Relaxed structures: I4/mcm CuAl2(211) on F-43m GaP(100)

4 cells of CuAl2(211) on 10 of GaP(100), with [01-1] along [01-1]; the film is strained by +1.4% and −1.0% in the plane and +0.0% along its normal. The learned potential PET-MAD placed the film on the substrate, for up to three pairs of terminations. DFT then relaxed up to 6 Å on each side of the interface, with the rest of the substrate held and the rest of the film rigid, and the same atoms of each slab alone.

The interface (80 Al, 40 Cu, 70 Ga and 70 P atoms), relaxed in r2SCAN+rVV10:
260
Lattice="0 7.6854 0 -19.2136 -3.8427 0 0 0 44.8" pbc="T T F"
P -13.447 -0.011 7.213
P -5.761 -0.011 7.213
P -17.29 3.831 7.213
P -9.604 3.831 7.213
P -1.919 3.831 7.213
Ga -14.904 -0.002 8.906
Ga -11.995 -0.001 8.911
Ga -7.219 -0.002 8.906
Ga -4.31 -0.001 8.911
Ga -18.747 3.841 8.906
Ga -15.838 3.842 8.911
Ga -11.062 3.841 8.906
Ga -8.153 3.842 8.911
Ga -3.376 3.841 8.906
Ga -0.467 3.842 8.911
P -19.212 -1.923 10.188
P -15.371 -1.921 10.188
P -11.526 -1.923 10.188
P -15.369 1.92 10.188
P -11.528 1.922 10.188
P -7.683 1.92 10.188
P -3.843 1.922 10.188
P -7.686 5.765 10.188
P -3.841 5.763 10.188
P 0 5.765 10.188
Ga -17.291 -1.896 11.568
Ga -13.448 -1.948 11.567
Ga -9.606 -1.896 11.568
Ga -17.291 1.894 11.567
Ga -13.448 1.947 11.568
Ga -9.606 1.894 11.567
Ga -5.763 1.947 11.568
Ga -1.92 1.894 11.567
Ga -5.763 5.737 11.567
Ga -1.92 5.79 11.568
P -17.293 -0.001 12.938
P -13.451 -0.001 12.911
P -9.608 -0.001 12.938
P -5.765 -0.001 12.911
P -1.922 -0.001 12.938
P -17.293 3.842 12.911
P -13.45 3.842 12.938
P -9.608 3.842 12.911
P -5.765 3.842 12.938
P -1.922 3.842 12.911
Ga -15.371 0 14.277
Ga -11.528 0 14.277
Ga -7.685 0 14.277
Ga -3.843 0 14.277
Ga 0 0 14.277
Ga -15.371 3.843 14.277
Ga -11.528 3.843 14.277
Ga -7.685 3.843 14.277
Ga -3.843 3.843 14.277
Ga 0 3.843 14.277
P -15.371 -1.921 15.635
P -11.528 -1.921 15.635
P -15.371 1.921 15.635
P -11.528 1.921 15.635
P -7.685 1.921 15.635
P -3.843 1.921 15.635
P 0 1.921 15.635
P -7.685 5.764 15.635
P -3.843 5.764 15.635
P 0 5.764 15.635
Ga -17.292 -1.921 16.994
Ga -13.45 -1.921 16.994
Ga -9.607 -1.921 16.994
Ga -17.292 1.921 16.994
Ga -13.45 1.921 16.994
Ga -9.607 1.921 16.994
Ga -5.764 1.921 16.994
Ga -1.921 1.921 16.994
Ga -5.764 5.764 16.994
Ga -1.921 5.764 16.994
P -17.292 0 18.353
P -13.45 0 18.353
P -9.607 0 18.353
P -5.764 0 18.353
P -1.921 0 18.353
P -17.292 3.843 18.353
P -13.45 3.843 18.353
P -9.607 3.843 18.353
P -5.764 3.843 18.353
P -1.921 3.843 18.353
Ga -15.371 0 19.711
Ga -11.528 0 19.711
Ga -7.685 0 19.711
Ga -3.843 0 19.711
Ga 0 0 19.711
Ga -15.371 3.843 19.711
Ga -11.528 3.843 19.711
Ga -7.685 3.843 19.711
Ga -3.843 3.843 19.711
Ga 0 3.843 19.711
P -11.531 -1.926 21.029
P -15.348 1.932 21.007
P -7.685 1.923 21.04
P -15.379 -1.932 21.081
P -11.5 1.922 21.078
P -3.824 1.929 21.106
P -0.019 1.923 21.063
P -7.657 5.76 21.067
P -3.861 5.762 21.075
P -0.024 5.774 21.117
Ga -13.419 -1.968 22.406
Ga -17.335 -1.877 22.43
Ga -13.466 1.876 22.377
Ga -9.555 1.927 22.447
Ga -17.218 2.02 22.383
Ga -5.799 1.971 22.417
Ga -9.614 5.733 22.359
Ga -1.882 1.9 22.506
Ga -5.75 5.765 22.486
Ga -2.001 5.764 22.507
P -9.555 -0.063 23.719
P -13.435 -0.036 23.734
P -17.203 0.094 23.682
P -13.416 3.769 23.743
P -5.755 0.067 23.765
P -17.329 3.91 23.831
P -9.594 3.88 23.769
P -1.9 -0.009 23.91
P -5.835 3.839 23.869
P -1.962 3.814 23.888
Ga -11.49 -0.045 25.03
Ga -19.164 0.686 24.961
Ga -7.651 -0.048 25.13
Ga -11.505 3.44 25.115
Ga -15.339 4.032 25.065
Ga -15.313 -0.244 25.152
Ga -3.886 0.283 25.208
Ga -19.188 3.238 25.275
Ga -3.921 3.457 25.255
Ga -7.765 4.019 25.309
P -11.593 -2.161 26.228
P -4.169 5.761 26.241
P -18.25 -1.051 26.345
P -15.53 1.923 26.306
P -8.353 1.927 26.317
Cu -10.599 1.659 26.51
Cu -4.324 1.812 27.052
Cu -18.987 -3.049 27.263
Al -7.49 -1.439 27.27
Cu -14.365 3.702 27.349
Al -14.996 -1.55 27.404
Al -12.073 0.012 27.612
Al -17.183 0.783 27.62
Al -5.266 4.087 27.771
Al -2.492 5.694 27.781
Al -2.196 0.855 27.932
Al -6.675 1.699 27.913
Al -16.744 3.732 27.921
Al -9.998 5.168 27.883
Al -11.916 2.926 28.004
Al -0.632 3.078 28.031
Al -4.975 -0.453 28.068
Cu -7.812 3.975 28.096
Al -9.379 0.311 28.229
Al -14.274 1.282 28.248
Al -19.147 2.41 28.234
Cu -12.698 -2.413 28.275
Cu -17.394 -1.61 28.487
Cu -3.005 3.236 28.508
Cu -15.88 -0.123 29.543
Cu -6.371 5.611 29.478
Cu -11.1 -1.06 29.647
Cu -1.468 4.673 29.669
Al -18.962 -3.024 29.847
Al -4.514 1.76 29.78
Al -9.356 2.78 29.755
Al -14.123 3.724 29.814
Al -13.598 -1.017 30.146
Al -7.155 0.303 30.113
Al -11.914 1.285 30.192
Al -16.738 2.24 30.164
Al -4.057 4.75 30.201
Al -8.753 5.739 30.232
Al -2.357 7.056 30.18
Al -18.349 -0.018 30.295
Al -6.684 3.286 30.407
Al -16.229 -2.432 30.541
Al -11.441 4.318 30.474
Al -1.869 2.338 30.576
Cu -4.844 -0.582 30.677
Cu -9.609 0.448 30.748
Cu -14.432 1.339 30.752
Cu -0.035 6.181 30.788
Cu -3.402 0.882 31.936
Cu -8.148 1.879 31.921
Cu -12.967 2.841 31.895
Cu -17.759 3.785 31.919
Al -11.162 -1.06 32.147
Al -15.968 -0.119 32.12
Al -6.367 5.636 32.056
Al -1.565 4.711 32.187
Al -13.814 -2.502 32.444
Al -18.617 -1.542 32.444
Al -4.207 3.262 32.444
Al -9.011 4.223 32.444
Al -1.035 -0.012 32.543
Al -5.838 0.949 32.543
Al -10.642 1.909 32.543
Al -15.445 2.87 32.543
Al -8.469 -0.481 32.827
Al -13.272 0.48 32.827
Al -18.076 1.441 32.827
Al -3.665 6.244 32.827
Cu -16.276 -2.448 33.05
Cu -1.866 2.355 33.05
Cu -6.669 3.316 33.05
Cu -11.473 4.277 33.05
Cu -9.982 -1.952 34.233
Cu -14.786 -0.991 34.233
Cu -0.376 3.812 34.233
Cu -5.179 4.773 34.233
Al -3.379 0.899 34.478
Al -8.183 1.86 34.478
Al -12.986 2.82 34.478
Al -17.79 3.781 34.478
Al -6.016 -0.569 34.727
Al -10.819 0.392 34.727
Al -15.623 1.353 34.727
Al -1.213 6.156 34.727
Al -12.483 -1.918 34.844
Al -17.286 -0.958 34.844
Al -2.876 3.846 34.844
Al -7.679 4.807 34.844
Al -0.713 1.478 35.126
Al -5.517 2.439 35.126
Al -10.32 3.399 35.126
Al -15.123 4.36 35.126
Cu -8.476 -0.469 35.368
Cu -13.279 0.492 35.368
Cu -18.083 1.452 35.368
Cu -3.672 6.256 35.368
Cu -2.159 0.023 36.624
Cu -6.963 0.984 36.624
Cu -11.766 1.945 36.624
Cu -16.569 2.905 36.624
Al -14.6 -1.095 36.856
Al -0.19 3.709 36.856
Al -4.993 4.669 36.856
Al -9.796 5.63 36.856
Al -4.641 0.121 37.068
Al -9.445 1.082 37.068
Al -14.248 2.043 37.068
Al -19.052 3.003 37.068
Al -17.221 -2.374 37.179
Al -2.81 2.429 37.179
Al -7.614 3.39 37.179
Al -12.417 4.35 37.179
Al -7.147 -1.426 37.262
Al -11.95 -0.466 37.262
Al -16.754 0.495 37.262
Al -2.344 5.298 37.262
Cu -0.467 1.452 37.622
Cu -5.271 2.413 37.622
Cu -10.074 3.374 37.622
Cu -14.878 4.335 37.622

The strained slab of I4/mcm CuAl2(211) alone (80 Al and 40 Cu atoms), relaxed in r2SCAN+rVV10:
120
Lattice="0 7.6854 0 -19.2136 -3.8427 0 0 0 24" pbc="T T F"
Cu -19.03 -2.958 6.878
Cu -4.619 1.845 6.877
Cu -9.422 2.806 6.877
Cu -14.226 3.766 6.877
Al -7.658 -1.005 7.249
Al -12.46 -0.047 7.247
Al -17.263 0.915 7.248
Al -2.854 5.718 7.248
Al -14.893 -1.621 7.425
Al -2.26 0.888 7.363
Al -7.063 1.849 7.363
Al -11.866 2.809 7.363
Al -0.483 3.183 7.425
Al -16.67 3.77 7.364
Al -5.287 4.143 7.425
Al -10.09 5.104 7.425
Al -4.97 -0.394 7.633
Al -9.775 0.568 7.632
Al -14.575 1.527 7.633
Al -0.166 6.331 7.633
Cu -12.585 -2.485 7.866
Cu -17.388 -1.524 7.866
Cu -2.977 3.28 7.866
Cu -7.781 4.241 7.866
Cu -11.094 -1.031 9.09
Cu -15.897 -0.07 9.089
Cu -1.486 4.733 9.09
Cu -6.29 5.694 9.089
Al -18.89 -2.958 9.359
Al -4.479 1.846 9.358
Al -9.283 2.806 9.358
Al -14.086 3.767 9.359
Al -7.115 0.399 9.664
Al -11.919 1.359 9.663
Al -16.722 2.32 9.664
Al -2.312 7.124 9.663
Al -13.566 -0.963 9.779
Al -18.37 -0.002 9.779
Al -3.959 4.801 9.779
Al -8.763 5.762 9.78
Al -16.233 -2.398 10.021
Al -1.823 2.405 10.021
Al -6.626 3.366 10.021
Al -11.429 4.326 10.021
Cu -4.805 -0.51 10.227
Cu -9.609 0.451 10.227
Cu -14.412 1.411 10.227
Cu -0.002 6.215 10.227
Cu -3.338 0.925 11.453
Cu -8.141 1.885 11.453
Cu -12.945 2.846 11.453
Cu -17.748 3.807 11.453
Al -11.13 -1.029 11.654
Al -15.934 -0.068 11.654
Al -1.524 4.735 11.654
Al -6.327 5.696 11.654
Al -13.78 -2.471 11.96
Al -18.583 -1.51 11.96
Al -4.173 3.293 11.96
Al -8.976 4.254 11.96
Al -1.001 0.02 12.059
Al -5.804 0.98 12.059
Al -10.607 1.941 12.059
Al -15.411 2.902 12.059
Al -8.434 -0.449 12.343
Al -13.238 0.512 12.343
Al -18.041 1.472 12.343
Al -3.631 6.276 12.343
Cu -16.242 -2.417 12.566
Cu -1.832 2.387 12.566
Cu -6.635 3.348 12.566
Cu -11.438 4.308 12.566
Cu -9.948 -1.92 13.749
Cu -14.752 -0.96 13.749
Cu -0.341 3.844 13.749
Cu -5.145 4.805 13.749
Al -3.345 0.931 13.994
Al -8.148 1.891 13.994
Al -12.952 2.852 13.994
Al -17.755 3.813 13.994
Al -5.982 -0.537 14.243
Al -10.785 0.423 14.243
Al -15.589 1.384 14.243
Al -1.178 6.188 14.243
Al -12.448 -1.887 14.36
Al -17.252 -0.926 14.36
Al -2.842 3.878 14.36
Al -7.645 4.838 14.36
Al -0.679 1.51 14.642
Al -5.482 2.47 14.642
Al -10.286 3.431 14.642
Al -15.089 4.392 14.642
Cu -8.441 -0.438 14.884
Cu -13.245 0.523 14.884
Cu -18.048 1.484 14.884
Cu -3.638 6.287 14.884
Cu -2.125 0.055 16.141
Cu -6.928 1.016 16.141
Cu -11.732 1.976 16.141
Cu -16.535 2.937 16.141
Al -14.566 -1.063 16.372
Al -0.155 3.74 16.372
Al -4.959 4.701 16.372
Al -9.762 5.662 16.372
Al -4.607 0.153 16.584
Al -9.411 1.114 16.584
Al -14.214 2.074 16.584
Al -19.017 3.035 16.584
Al -17.186 -2.343 16.695
Al -2.776 2.461 16.695
Al -7.579 3.421 16.695
Al -12.383 4.382 16.695
Al -7.113 -1.395 16.778
Al -11.916 -0.434 16.778
Al -16.72 0.526 16.778
Al -2.309 5.33 16.778
Cu -0.433 1.484 17.138
Cu -5.237 2.445 17.138
Cu -10.04 3.405 17.138
Cu -14.843 4.366 17.138

The interface (80 Al, 40 Cu, 70 Ga and 70 P atoms), relaxed in r2SCAN+rVV10:
260
Lattice="0 7.6854 0 -19.2136 -3.8427 0 0 0 43.2" pbc="T T F"
Ga -17.292 -1.92 7.072
Ga -9.606 -1.92 7.072
Ga -13.449 1.923 7.072
Ga -5.764 1.923 7.072
Ga -1.921 5.766 7.072
P -13.444 -0.252 7.203
P -5.759 -0.251 7.203
P -17.289 0.254 7.202
P -9.603 0.254 7.202
P -1.918 0.254 7.202
P -17.287 3.591 7.203
P -9.601 3.591 7.203
P -1.916 3.591 7.203
P -13.446 4.096 7.202
P -5.761 4.096 7.202
Ga -15.366 -0.001 8.649
Ga -7.681 -0.001 8.649
Ga -19.209 3.842 8.649
Ga -11.523 3.842 8.649
Ga -3.838 3.842 8.649
Ga -19.211 -0.002 8.65
Ga -11.525 -0.002 8.65
Ga -3.84 -0.002 8.65
Ga -15.368 3.841 8.65
Ga -7.683 3.841 8.65
P -19.207 -1.923 10.034
P -15.373 -1.923 10.033
P -11.521 -1.923 10.034
P -15.364 1.92 10.034
P -11.53 1.92 10.033
P -7.679 1.92 10.034
P -3.845 1.92 10.033
P -7.687 5.763 10.033
P -3.836 5.762 10.034
P -0.002 5.763 10.033
Ga -17.288 -1.922 11.389
Ga -13.448 -1.921 11.382
Ga -17.291 1.922 11.382
Ga -13.445 1.921 11.389
Ga -9.605 1.922 11.382
Ga -5.759 1.921 11.389
Ga -1.92 1.922 11.382
Ga -9.602 5.763 11.389
Ga -5.763 5.765 11.382
Ga -1.917 5.763 11.389
P -17.292 0 12.742
P -13.45 0 12.742
P -9.607 0 12.742
P -5.764 0 12.742
P -1.921 0 12.742
P -17.292 3.843 12.742
P -13.45 3.843 12.742
P -9.607 3.843 12.742
P -5.764 3.843 12.742
P -1.921 3.843 12.742
Ga -15.371 0 14.101
Ga -11.528 0 14.101
Ga -7.685 0 14.101
Ga -3.843 0 14.101
Ga 0 0 14.101
Ga -15.371 3.843 14.101
Ga -11.528 3.843 14.101
Ga -7.685 3.843 14.101
Ga -3.843 3.843 14.101
Ga 0 3.843 14.101
P -15.371 -1.921 15.46
P -11.528 -1.921 15.46
P -15.371 1.921 15.46
P -11.528 1.921 15.46
P -7.685 1.921 15.46
P -3.843 1.921 15.46
P 0 1.921 15.46
P -7.685 5.764 15.46
P -3.843 5.764 15.46
P 0 5.764 15.46
Ga -17.292 -1.921 16.818
Ga -13.45 -1.921 16.818
Ga -9.607 -1.921 16.818
Ga -17.292 1.921 16.818
Ga -13.45 1.921 16.818
Ga -9.607 1.921 16.818
Ga -5.764 1.921 16.818
Ga -1.921 1.921 16.818
Ga -5.764 5.764 16.818
Ga -1.921 5.764 16.818
P -17.292 0 18.177
P -13.45 0 18.177
P -9.607 0 18.177
P -5.764 0 18.177
P -1.921 0 18.177
P -17.292 3.843 18.177
P -13.45 3.843 18.177
P -9.607 3.843 18.177
P -5.764 3.843 18.177
P -1.921 3.843 18.177
Ga -19.206 -0.02 19.533
Ga -15.377 0.03 19.547
Ga -11.52 0.048 19.504
Ga -3.86 -0.015 19.538
Ga -15.374 3.842 19.521
Ga -7.682 3.836 19.521
Ga -11.528 3.87 19.547
Ga -0.001 7.63 19.544
Ga -7.67 0 19.551
Ga -3.845 3.831 19.555
P -15.405 -1.923 20.852
P -11.533 -1.844 20.856
P -19.18 1.866 20.933
P -11.484 1.934 20.911
P -7.657 1.94 20.903
P -3.86 1.891 20.909
P -0.009 1.884 20.854
P -15.389 1.962 20.926
P -7.639 5.736 20.893
P -3.894 5.762 20.926
Ga -17.325 -1.979 22.227
Ga -13.488 -1.79 22.175
Ga -1.907 1.845 22.224
Ga -13.425 1.984 22.232
Ga -1.941 5.683 22.222
Ga -9.589 5.764 22.167
Ga -9.549 1.912 22.287
Ga -5.76 1.995 22.309
Ga -17.276 1.918 22.396
Ga -5.788 5.721 22.383
P -13.145 4.003 23.5
P -17.152 -0.134 23.64
P -9.457 -0.068 23.608
P -1.701 -0.091 23.59
P -13.704 0.114 23.627
P -5.906 0.066 23.636
P -2.172 3.741 23.556
P -9.598 3.891 23.572
P -17.335 3.882 23.744
P -5.68 3.816 23.852
Ga -0.112 3.966 24.428
Ga -11.593 -0.203 24.475
Ga -3.804 -0.18 24.551
Ga -15.151 3.974 24.619
Ga -7.819 4.189 25.06
Cu -3.682 3.641 25.244
Al -11.31 4.05 25.207
Cu -17.721 -1.184 25.75
Cu -13.291 -2.306 25.768
Al -8.954 -0.503 25.973
Al -1.556 -0.242 26.023
Al -6.389 0.439 25.983
Al -13.905 0.129 26.141
Al -11.277 1.572 26.294
Al -16.056 2.413 26.349
Al -18.077 -3.552 26.412
Al -4.283 5.802 26.424
Al -18.515 1.185 26.529
Al -5.756 3.455 26.503
Al -0.93 2.551 26.552
Al -15.561 -2.125 26.657
Al -3.797 1.297 26.749
Cu -11.44 -1.01 26.774
Al -8.446 2.179 26.76
Al -13.438 3.096 26.771
Cu -9.594 4.917 26.841
Cu -1.905 4.95 26.799
Cu -6.91 5.761 26.837
Cu -16.294 0.162 27.138
Cu -0.433 6.498 28.04
Cu -5.277 -0.365 28.08
Cu -9.985 0.603 28.08
Cu -14.715 1.539 28.212
Al -3.393 3.511 28.21
Al -13.027 -2.285 28.291
Al -17.86 -1.32 28.318
Al -10.711 3.139 28.5
Al -8.1 4.431 28.596
Al -7.715 -0.324 28.717
Al -12.425 0.641 28.69
Al -1.26 1.063 28.718
Al -6.049 1.964 28.69
Al -2.904 6.466 28.713
Al -15.615 3.906 28.768
Al -17.282 1.689 28.882
Al -10.346 -1.675 29.019
Al -0.785 4.117 28.982
Al -5.487 4.986 29.003
Al -15.101 -0.759 29.12
Cu -3.735 1.139 29.241
Cu -8.49 2.058 29.277
Cu -13.236 3.047 29.28
Cu -18.134 4.036 29.259
Cu -2.259 2.608 30.434
Cu -11.813 4.507 30.416
Cu -16.678 -2.211 30.466
Cu -7.007 3.507 30.515
Al -10.033 0.617 30.647
Al -5.252 -0.353 30.653
Al -14.817 1.604 30.715
Al -0.439 6.409 30.66
Al -12.688 -0.816 30.973
Al -17.491 0.145 30.973
Al -3.081 4.949 30.973
Al -7.885 5.909 30.973
Al -19.122 -2.168 31.072
Al -4.712 2.635 31.072
Al -9.516 3.596 31.072
Al -14.319 4.557 31.072
Al -2.539 0.245 31.356
Al -7.342 1.206 31.356
Al -12.146 2.167 31.356
Al -16.949 3.127 31.356
Cu -10.347 -1.722 31.578
Cu -15.15 -0.761 31.578
Cu -0.74 4.042 31.578
Cu -5.543 5.003 31.578
Cu -8.856 -0.265 32.762
Cu -13.66 0.696 32.762
Cu -18.463 1.656 32.762
Cu -4.053 6.46 32.762
Al -16.663 -2.218 33.007
Al -2.253 2.586 33.007
Al -7.056 3.547 33.007
Al -11.86 4.507 33.007
Al -0.087 0.157 33.256
Al -4.89 1.118 33.256
Al -9.693 2.079 33.256
Al -14.497 3.039 33.256
Al -6.553 -1.192 33.373
Al -11.357 -0.232 33.373
Al -16.16 0.729 33.373
Al -1.75 5.533 33.373
Al -13.997 -1.639 33.654
Al -18.801 -0.678 33.654
Al -4.39 4.125 33.654
Al -9.194 5.086 33.654
Cu -2.546 0.257 33.897
Cu -7.35 1.218 33.897
Cu -12.153 2.178 33.897
Cu -16.956 3.139 33.897
Cu -1.033 1.71 35.153
Cu -5.836 2.671 35.153
Cu -10.64 3.631 35.153
Cu -15.443 4.592 35.153
Al -8.67 -0.369 35.385
Al -13.474 0.592 35.385
Al -18.277 1.553 35.385
Al -3.867 6.356 35.385
Al -17.925 -2.995 35.597
Al -3.515 1.808 35.597
Al -8.319 2.769 35.597
Al -13.122 3.73 35.597
Al -11.291 -1.648 35.707
Al -16.094 -0.688 35.707
Al -1.684 4.116 35.707
Al -6.488 5.076 35.707
Al -6.021 0.26 35.79
Al -10.824 1.221 35.79
Al -15.628 2.182 35.79
Al -1.217 6.985 35.79
Cu -13.751 -1.664 36.151
Cu -18.555 -0.704 36.151
Cu -4.145 4.1 36.151
Cu -8.948 5.061 36.151
